Relaxed structures: Fm-3m ScSe(100) on I-42m Ag2ZnSnS4(001)

2 cells of ScSe(100) on 1 of Ag2ZnSnS4(001), with [010] along [100]; the film is strained by −0.1% and −0.1% in the plane and +0.2% along its normal. The learned potential PET-MAD placed the film on the substrate, for up to three pairs of terminations. DFT then relaxed up to 6 Å on each side of the interface, with the rest of the substrate held and the rest of the film rigid, and the same atoms of each slab alone.

The interface (8 Ag, 16 S, 10 Sc, 10 Se, 4 Sn and 4 Zn atoms), relaxed in r2SCAN+rVV10:
52
Lattice="5.4507 0 0 0 5.4507 0 0 0 50.4" pbc="T T F"
Ag 2.716 0.005 7.417
S 1.13 1.625 7.828
S 4.308 3.839 7.824
Zn 2.724 2.728 9.215
Sn 5.448 0.004 9.274
S 4.025 1.396 10.664
S 1.421 4.066 10.663
Ag 2.725 0 12.305
Ag 0 2.725 12.305
S 1.328 1.328 13.944
S 4.122 4.122 13.944
Zn 0 0 15.342
Sn 2.725 2.725 15.342
S 4.122 1.328 16.741
S 1.328 4.122 16.741
Ag 2.725 0 18.381
Ag 0 2.725 18.381
S 1.397 1.397 20.02
S 4.054 4.054 20.02
Sn 0 0 21.418
Zn 2.725 2.725 21.418
S 4.054 1.397 22.817
S 1.397 4.054 22.817
Ag 2.725 0 24.456
Ag 0 2.725 24.456
S 1.24 1.242 26.048
S 4.155 4.199 26.189
Sn 2.054 3.285 27.276
Zn 5.062 0.478 27.485
S 3.607 1.767 28.946
Ag 5.184 3.505 29.07
S 1.042 5.431 29.459
Sc 3.734 2.145 31.374
Sc 0.936 4.97 31.744
Se 0.999 2.249 32.038
Se 3.677 4.909 31.99
Se 3.704 2.22 34.638
Sc 0.979 2.239 34.742
Sc 3.699 4.943 34.728
Se 0.974 4.961 34.683
Se 0.975 2.23 37.443
Sc 3.701 2.23 37.443
Sc 0.975 4.956 37.443
Se 3.701 4.956 37.443
Se 3.696 2.22 40.092
Se 0.971 4.946 40.092
Sc 0.972 2.22 40.235
Sc 3.697 4.945 40.235
Sc 3.695 2.226 42.658
Sc 0.97 4.951 42.658
Se 0.969 2.224 43.018
Se 3.695 4.95 43.018

The strained slab of Fm-3m ScSe(100) alone (10 Sc and 10 Se atoms), relaxed in r2SCAN+rVV10:
20
Lattice="5.4507 0 0 0 5.4507 0 0 0 25.6" pbc="T T F"
Se 0.974 2.221 7.117
Se 3.7 4.946 7.117
Sc 3.7 2.221 7.57
Sc 0.974 4.946 7.57
Sc 0.975 2.22 9.919
Sc 3.701 4.946 9.919
Se 3.701 2.22 10.159
Se 0.975 4.946 10.159
Se 0.977 2.225 12.807
Sc 3.702 2.225 12.807
Sc 0.977 4.95 12.807
Se 3.702 4.95 12.807
Se 3.697 2.215 15.455
Se 0.972 4.94 15.455
Sc 0.973 2.215 15.598
Sc 3.699 4.94 15.598
Sc 3.697 2.22 18.022
Sc 0.971 4.946 18.022
Se 0.971 2.219 18.381
Se 3.696 4.944 18.381
